Relaxed structures: Pmmn CuTe(001) on F-43m InP(110)

8 cells of CuTe(001) on 4 of InP(110), with [1-20] along [1-10]; the film is strained by +0.3% and −4.1% in the plane and +2.0% along its normal. The learned potential PET-MAD placed the film on the substrate, for up to three pairs of terminations. DFT then relaxed up to 6 Å on each side of the interface, with the rest of the substrate held and the rest of the film rigid, and the same atoms of each slab alone.

The interface (32 Cu, 44 In, 44 P and 32 Te atoms), relaxed in r2SCAN+rVV10:
152
Lattice="-8.3241 0 0 -4.162 -11.772 0 0 0 50.4" pbc="T T F"
P -10.407 -7.537 7.526
P -6.245 -7.537 7.526
P -6.245 -1.651 7.526
P -2.083 -1.651 7.526
In -8.327 -6.304 8.186
In -4.165 -6.304 8.186
In -8.327 -0.418 8.186
In -4.165 -0.418 8.186
In -10.403 -8.842 9.746
In -6.241 -8.842 9.746
In -6.24 -2.956 9.746
In -2.079 -2.956 9.746
P -8.322 -10.306 9.846
P -4.16 -10.306 9.846
P -8.322 -4.42 9.846
P -4.16 -4.42 9.846
P -10.404 -7.389 11.88
P -6.242 -7.389 11.88
In -8.322 -5.907 11.94
In -4.16 -5.907 11.94
P -6.242 -1.503 11.88
P -2.08 -1.503 11.88
In -8.322 -0.021 11.94
In -4.16 -0.021 11.94
P -8.324 -10.3 13.986
P -4.162 -10.3 13.986
In -10.405 -8.829 13.986
In -6.243 -8.829 13.986
P -8.324 -4.415 13.986
P -4.162 -4.415 13.986
In -6.243 -2.943 13.986
In -2.081 -2.943 13.986
P -10.405 -7.358 16.067
P -6.243 -7.358 16.067
In -8.324 -5.886 16.067
In -4.162 -5.886 16.067
P -6.243 -1.472 16.067
P -2.081 -1.472 16.067
In -4.162 0 16.067
In 0 0 16.067
P -8.324 -10.3 18.148
P -4.162 -10.3 18.148
In -10.405 -8.829 18.148
In -6.243 -8.829 18.148
P -8.324 -4.415 18.148
P -4.162 -4.415 18.148
In -6.243 -2.943 18.148
In -2.081 -2.943 18.148
P -10.405 -7.358 20.229
P -6.243 -7.358 20.229
In -8.324 -5.886 20.229
In -4.162 -5.886 20.229
P -6.243 -1.472 20.229
P -2.081 -1.472 20.229
In -4.162 0 20.229
In 0 0 20.229
P -8.324 -10.3 22.31
P -4.162 -10.3 22.31
In -10.405 -8.829 22.31
In -6.243 -8.829 22.31
P -8.324 -4.415 22.31
P -4.162 -4.415 22.31
In -6.243 -2.943 22.31
In -2.081 -2.943 22.31
P -10.415 -7.377 24.398
P -6.254 -7.378 24.4
In -8.335 -5.901 24.363
In -4.175 -5.901 24.367
P -6.229 -1.491 24.405
P -2.069 -1.489 24.399
In -8.309 -0.016 24.365
In -4.149 -0.014 24.366
P -8.336 -4.389 26.435
P -8.303 -10.3 26.457
P -4.142 -10.3 26.457
In -10.377 -8.825 26.523
In -6.213 -8.823 26.528
P -4.179 -4.409 26.453
In -6.258 -2.928 26.54
In -2.112 -2.932 26.526
In -8.24 -6.252 28.115
In -8.386 -0.404 28.135
In -4.222 -0.392 28.148
In -4.084 -6.26 28.159
P -10.314 -7.521 28.711
P -6.17 -7.528 28.726
P -2.146 -1.669 28.748
P -6.307 -1.657 28.76
Te -9.876 -11.199 31.942
Te -6.264 -9.732 31.946
Te -3.676 -5.345 31.89
Te -8.337 -3.833 31.875
Te -4.643 -2.37 31.914
Te -10.98 -8.291 31.977
Te -7.345 -6.814 31.962
Te -0.997 -0.883 31.964
Cu -5.491 -6.048 33.604
Cu -1.849 -4.58 33.565
Cu -6.5 -3.112 33.558
Cu -2.826 -1.667 33.619
Cu -8.081 -10.468 33.651
Cu -4.463 -8.992 33.674
Cu -9.146 -7.526 33.656
Cu -7.519 -0.19 33.665
Cu -5.725 -11.197 34.187
Cu -10.434 -9.722 34.214
Cu -6.798 -8.264 34.216
Cu -3.156 -6.79 34.202
Cu -7.838 -5.278 34.154
Cu -4.177 -3.827 34.164
Cu -8.819 -2.437 34.192
Cu -5.173 -0.957 34.181
Te -5.998 -4.586 35.845
Te -3.917 -10.482 35.898
Te -8.612 -9.008 35.9
Te -4.976 -7.52 35.892
Te -9.646 -6.043 35.864
Te -2.346 -3.123 35.863
Te -7.008 -1.649 35.874
Te -3.374 -0.174 35.874
Te -9.897 -11.207 39.239
Te -6.255 -9.736 39.239
Te -10.938 -8.264 39.239
Te -7.296 -6.793 39.239
Te -3.654 -5.322 39.239
Te -8.336 -3.85 39.239
Te -4.694 -2.379 39.239
Te -1.053 -0.907 39.239
Cu -8.077 -10.465 40.911
Cu -4.435 -8.994 40.911
Cu -9.117 -7.522 40.911
Cu -5.475 -6.051 40.911
Cu -1.834 -4.579 40.911
Cu -6.516 -3.108 40.911
Cu -2.874 -1.636 40.911
Cu -7.556 -0.165 40.911
Cu -5.739 -11.208 41.476
Cu -10.421 -9.736 41.476
Cu -6.779 -8.265 41.476
Cu -3.138 -6.793 41.476
Cu -7.82 -5.322 41.476
Cu -4.178 -3.85 41.476
Cu -8.86 -2.379 41.476
Cu -5.218 -0.907 41.476
Te -3.917 -10.478 43.154
Te -8.599 -9.007 43.154
Te -4.957 -7.535 43.154
Te -9.639 -6.064 43.154
Te -5.998 -4.592 43.154
Te -2.356 -3.121 43.154
Te -7.038 -1.649 43.154
Te -3.397 -0.177 43.154

The strained slab of Pmmn CuTe(001) alone (32 Cu and 32 Te atoms), relaxed in r2SCAN+rVV10:
64
Lattice="-8.3241 0 0 -4.162 -11.772 0 0 0 24" pbc="T T F"
Te -9.889 -11.209 6.386
Te -6.247 -9.738 6.386
Te -10.929 -8.266 6.386
Te -7.288 -6.795 6.386
Te -3.646 -5.323 6.386
Te -8.328 -3.852 6.386
Te -4.686 -2.38 6.386
Te -1.044 -0.909 6.386
Cu -8.068 -10.473 8.077
Cu -4.426 -9.001 8.077
Cu -9.109 -7.53 8.077
Cu -5.467 -6.058 8.077
Cu -1.825 -4.587 8.077
Cu -6.507 -3.115 8.077
Cu -2.866 -1.644 8.077
Cu -7.548 -0.172 8.077
Cu -5.727 -11.208 8.637
Cu -10.409 -9.736 8.637
Cu -6.768 -8.265 8.637
Cu -3.126 -6.794 8.637
Cu -7.808 -5.322 8.637
Cu -4.166 -3.851 8.637
Cu -8.849 -2.379 8.637
Cu -5.207 -0.908 8.637
Te -3.906 -10.473 10.319
Te -8.588 -9.002 10.319
Te -4.946 -7.53 10.319
Te -9.628 -6.059 10.319
Te -5.987 -4.587 10.319
Te -2.345 -3.116 10.319
Te -7.027 -1.644 10.319
Te -3.385 -0.173 10.319
Te -9.886 -11.206 13.575
Te -6.244 -9.734 13.575
Te -10.926 -8.262 13.575
Te -7.284 -6.791 13.575
Te -3.643 -5.319 13.575
Te -8.325 -3.848 13.575
Te -4.683 -2.377 13.575
Te -1.042 -0.905 13.575
Cu -8.065 -10.463 15.247
Cu -4.424 -8.992 15.247
Cu -9.106 -7.52 15.247
Cu -5.464 -6.049 15.247
Cu -1.822 -4.577 15.247
Cu -6.505 -3.106 15.247
Cu -2.863 -1.634 15.247
Cu -7.545 -0.163 15.247
Cu -5.728 -11.206 15.812
Cu -10.41 -9.734 15.812
Cu -6.768 -8.263 15.812
Cu -3.126 -6.791 15.812
Cu -7.809 -5.32 15.812
Cu -4.167 -3.848 15.812
Cu -8.849 -2.377 15.812
Cu -5.207 -0.905 15.812
Te -3.905 -10.476 17.49
Te -8.588 -9.005 17.49
Te -4.946 -7.533 17.49
Te -9.628 -6.061 17.49
Te -5.987 -4.59 17.49
Te -2.345 -3.119 17.49
Te -7.027 -1.647 17.49
Te -3.385 -0.175 17.49
